Relaxed surfaces of Sc5Zr4N10 (C2/m)

Miller indices refer to the conventional cell with roughly a = 10.2 Å, b = 4.5 Å, c = 10.2 Å, beta = 90.1°. A slab's termination, or an adsorbate's site, needn't be the most stable one. Unless it was free, the lattice is the bulk crystal's, which may come from another functional.

A (20-1) slab (30 N, 15 Sc and 12 Zr atoms), relaxed in r2SCAN+rVV10 with the first 19 atoms held:
57
Lattice="4.4694 0 0 2.2347 11.3211 0 0 0 26.5426" pbc="T T F"
N 2.235 4.562 12.036
Sc 0 0 12.198
N 2.235 0 12.198
Sc 2.235 2.272 12.2
N 4.469 2.287 12.213
Zr 4.469 4.554 12.213
Zr 2.235 6.767 12.183
N 2.235 9.035 12.183
Sc 4.469 9.049 12.196
N 4.469 6.759 12.36
Zr 4.469 2.338 14.425
Sc 4.469 11.296 14.432
N 0 0.002 14.456
N 2.235 2.126 14.464
N 4.469 4.529 14.466
Zr 4.469 6.72 14.507
N 2.235 6.931 14.468
Sc 2.235 9.083 14.5
N 4.469 9.056 14.476
N 4.469 6.843 7.4
Sc 4.469 0.034 7.747
Sc 2.235 2.232 7.718
N 4.469 2.255 7.684
Sc 4.469 4.538 7.726
N 2.235 4.565 7.709
N 2.235 9.051 7.728
N 4.469 11.301 7.686
Zr 2.235 6.787 7.776
Zr 4.469 9.039 7.788
Sc 4.469 2.245 9.912
N 2.235 2.265 9.895
N 4.469 4.401 9.892
Zr 2.235 4.569 9.897
N 2.235 6.796 9.871
N 4.469 9.172 9.889
N 2.235 11.311 9.916
Sc 2.235 0.037 9.97
Zr 2.235 8.992 9.979
N 4.469 2.322 16.546
N 4.469 6.779 16.731
N 2.235 9.055 16.737
N 2.235 0.036 16.836
Sc 4.469 0.016 16.783
Zr 2.235 2.287 16.768
Zr 4.469 4.499 16.76
Sc 2.235 6.79 16.756
Sc 4.469 9.067 16.75
N 2.235 4.497 16.988
N 2.235 2.25 18.843
N 4.469 4.706 18.927
Sc 2.235 9.048 18.921
N 4.469 9.063 18.93
N 2.235 11.149 18.907
Zr 2.235 0.129 18.977
N 2.235 6.782 18.953
Sc 4.469 6.833 18.968
Zr 2.235 4.394 19.051

A (10-1) slab (30 N, 15 Sc and 12 Zr atoms), relaxed in r2SCAN+rVV10:
57
Lattice="4.4694 0 0 0 14.3219 0 0 0 25.1202" pbc="T T F"
Sc 0 3.048 7.554
N 2.235 3.068 7.553
N 2.235 10.154 7.609
Zr 0 10.194 7.686
N 0 4.887 8.286
Zr 2.235 5.157 8.288
N 0 12.125 8.308
Sc 2.235 12.192 8.429
N 2.235 14.227 8.998
Sc 0 14.229 9.063
N 2.235 7.097 9.18
Sc 2.235 2.105 9.488
N 0 2.119 9.552
Zr 2.235 9.086 9.561
N 0 9.447 9.591
N 2.235 4.385 10.209
N 2.235 11.466 10.443
Zr 0 4.325 10.464
Sc 0 11.46 10.52
N 0 13.601 11.106
Sc 2.235 13.602 11.134
Zr 2.235 6.405 11.155
N 0 6.344 11.34
N 2.235 1.325 11.72
Zr 0 1.541 11.773
Sc 0 8.542 11.807
N 2.235 8.579 11.787
N 0 3.577 12.56
N 0 10.738 12.56
Sc 2.235 10.738 12.56
Zr 0 5.614 13.347
Sc 0 12.934 13.313
N 2.235 12.897 13.333
N 2.235 5.83 13.401
N 0 0.811 13.78
Zr 2.235 0.75 13.965
N 0 7.876 14.015
Sc 2.235 7.874 13.986
Sc 0 10.016 14.601
Zr 0 2.83 14.657
N 2.235 10.011 14.677
N 2.235 2.77 14.911
N 0 12.03 15.529
N 0 5.035 15.568
Sc 2.235 5.05 15.632
Zr 2.235 12.391 15.56
N 2.235 0.058 15.94
Sc 0 7.248 16.057
N 2.235 7.25 16.122
Sc 2.235 9.285 16.691
Zr 2.235 1.997 16.832
N 0 2.268 16.834
N 0 9.352 16.812
Zr 0 11.282 17.434
N 2.235 11.323 17.511
Sc 0 4.107 17.566
N 2.235 4.087 17.567

A (203) slab (40 N, 20 Sc and 16 Zr atoms), relaxed in r2SCAN+rVV10 with the first 28 atoms held:
76
Lattice="4.4694 0 0 -2.2347 18.2849 0 0 0 26.023" pbc="T T F"
N 2.235 12.085 11.14
Sc 0 12.058 11.164
Sc 2.235 14.348 11.416
N 0 14.363 11.404
Zr 0 16.565 11.627
N 2.235 16.577 11.842
N 2.235 0.405 11.932
Zr 0 0.579 11.962
N 0 2.812 12.266
Zr 0 5.045 12.57
N 2.235 5.219 12.601
N 0 7.332 12.691
Zr 2.235 7.344 12.906
N 2.235 9.546 13.129
Sc 0 9.561 13.117
N 0 11.824 13.393
Sc 2.235 11.851 13.369
Sc 0 14.065 13.671
N 2.235 14.065 13.671
N 0 16.306 13.949
Sc 2.235 16.278 13.973
N 0 0.298 14.212
Sc 2.235 0.284 14.224
Zr 0 2.5 14.435
N 2.235 2.512 14.65
N 0 4.625 14.74
Zr 2.235 4.8 14.771
N 2.235 7.032 15.075
Sc 0 1.407 7.532
N 2.235 1.287 7.555
N 0 3.434 7.793
Sc 2.235 3.493 7.839
Sc 0 5.677 8.144
N 2.235 5.682 8.111
Sc 2.235 7.844 8.428
N 0 7.874 8.389
Sc 0 10.043 8.713
N 2.235 10.094 8.676
N 0 12.301 8.936
Zr 2.235 12.293 8.999
N 2.235 14.381 9.203
Zr 0 14.722 9.224
Zr 2.235 0.601 9.531
N 0 16.745 9.541
N 0 0.978 9.676
N 2.235 3.193 9.877
Zr 0 3.115 10.145
N 0 5.343 10.31
Sc 2.235 5.33 10.345
Sc 0 7.604 10.586
N 2.235 7.61 10.583
Sc 2.235 9.802 10.898
N 0 9.851 10.874
Zr 2.235 9.262 15.379
N 0 9.387 15.478
N 2.235 11.548 15.461
Zr 0 11.53 15.649
Sc 2.235 13.715 15.887
N 0 13.726 16.011
Sc 0 16.155 16.309
N 2.235 0.043 16.408
Sc 0 0.121 16.398
N 2.235 16.068 16.395
N 0 2.251 16.735
Sc 2.235 2.258 16.725
Sc 0 4.55 16.946
N 2.235 4.523 16.953
Zr 2.235 6.732 17.19
N 2.235 8.827 17.461
N 0 6.7 17.576
Zr 0 9.086 17.576
N 0 11.228 17.756
Zr 0 13.274 18.106
N 2.235 13.631 18.126
Zr 2.235 15.566 18.429
N 0 15.552 18.494

A (110) slab (30 N, 15 Sc and 12 Zr atoms), relaxed in r2SCAN+rVV10 with the first 21 atoms held:
57
Lattice="5.5401 0 0 -0.0132 10.1299 0 0 0 27.2455" pbc="T T F"
N 3.652 2.914 11.566
Sc 3.699 8.095 11.59
N 4.625 10.129 11.999
Sc 0.025 2.033 12.409
N 0.072 7.214 12.433
Sc 0.925 9.153 12.81
N 1.095 4.008 12.882
N 1.889 1.008 13.23
Zr 1.876 6.047 13.227
N 2.802 8.075 13.637
Zr 2.869 3.084 13.663
N 3.731 5.063 14.044
Sc 3.724 10.128 14.044
Zr 4.592 7.041 14.425
N 4.659 2.05 14.452
Zr 0.046 4.078 14.861
N 0.032 9.117 14.858
N 0.826 6.117 15.207
Sc 0.996 0.972 15.279
N 1.849 2.911 15.656
Sc 1.896 8.092 15.679
Sc 0.363 8.301 7.577
N 1.105 10.117 7.979
Sc 1.995 1.932 8.422
N 1.891 7.29 8.361
N 2.83 3.981 8.822
Sc 2.798 9.177 8.862
N 3.661 1.072 9.197
Zr 3.537 6.003 9.16
N 4.666 8.112 9.35
Zr 4.508 3.094 9.731
Sc 0.01 0.077 9.904
N 5.457 5.076 9.859
N 0.898 2.053 10.278
Zr 0.799 7.059 10.353
Zr 1.707 4.094 10.743
N 1.869 9.116 10.778
N 2.641 6.127 11.04
Sc 2.794 0.949 11.259
N 2.808 0.012 16.04
Sc 3.703 2.071 16.471
N 3.798 7.243 16.529
Sc 4.722 9.137 16.946
N 4.834 3.992 16.966
N 0.051 0.96 17.385
Zr 0.207 6.061 17.46
N 1.083 8.07 17.621
Zr 1.01 3.021 17.976
Sc 1.941 10.082 18.006
N 1.869 5.04 18.299
N 2.84 1.975 18.427
Zr 2.975 7.163 18.46
N 3.602 9.184 18.821
Zr 3.812 4.095 18.891
N 4.515 5.983 19.101
Sc 4.471 1.015 19.255
N 5.308 2.828 19.609

A (001) slab (40 N, 20 Sc and 16 Zr atoms), relaxed in r2SCAN+rVV10:
76
Lattice="5.5401 0 0 -1.9344 8.1794 0 0 0 35.2598" pbc="T T F"
N 5.438 0.108 7.682
Zr 3.795 0.756 8.404
N 4.467 2.989 8.616
N 0.767 6.905 8.633
Zr -0.175 4.978 8.652
Zr -1.014 7.869 9.32
N 1.871 1.665 9.645
N 3.728 5.664 9.6
Zr 2.797 3.575 9.675
N 4.6 0.407 10.443
N 0.857 4.514 10.43
Sc 0.014 2.427 10.525
Sc 1.786 6.552 10.51
N 3.639 3.268 11.535
Sc 2.738 1.172 11.607
Sc -0.981 5.376 11.647
N -0.068 7.362 11.589
N 0.895 2.044 12.543
N 2.721 6.13 12.542
Sc 1.795 4.092 12.63
Sc -1.916 8.173 12.565
N 3.701 0.815 13.556
Sc 4.606 2.842 13.559
N -0.038 4.896 13.553
Sc 0.878 6.949 13.558
Sc 1.839 1.627 14.622
N 2.732 3.678 14.596
Sc 3.644 5.723 14.63
N -1.003 7.77 14.604
N -0.076 2.475 15.479
N 1.73 6.564 15.486
Zr 4.687 0.377 15.667
Zr 0.946 4.465 15.675
N 2.892 1.169 16.563
Zr 3.658 3.27 16.65
N -0.848 5.258 16.564
Zr -0.074 7.361 16.649
N 5.535 0.005 17.628
N 1.795 4.09 17.632
Zr 3.672 0.826 18.61
Zr -0.071 4.914 18.611
N 4.438 2.927 18.697
N 0.703 7.017 18.696
Zr 2.643 3.719 19.593
Zr -1.091 7.81 19.585
N 1.866 1.621 19.781
N 3.665 5.711 19.774
Sc -0.05 2.469 20.637
Sc 1.751 6.552 20.63
N 4.598 0.418 20.664
N 0.858 4.505 20.656
Sc 2.723 1.254 21.701
N 3.629 3.281 21.704
Sc -1.023 5.326 21.701
N -0.107 7.379 21.707
Sc 5.534 0.004 22.63
N 0.894 2.051 22.717
Sc 1.772 4.102 22.695
N 2.675 6.145 22.718
Sc 0.837 6.899 23.613
N 3.691 0.828 23.725
Sc 4.592 2.924 23.653
N -0.077 4.913 23.671
Sc 1.775 1.668 24.735
N 2.73 3.688 24.817
Sc 3.61 5.722 24.75
N -1.002 7.761 24.83
Zr 4.533 0.52 25.585
N -0.082 2.43 25.615
N 1.668 6.611 25.66
Zr 0.869 4.406 25.94
N 2.863 1.107 26.644
N -0.912 5.37 26.627
Zr 0.03 7.297 26.608
Zr 3.535 3.34 26.855
N 1.892 3.987 27.578
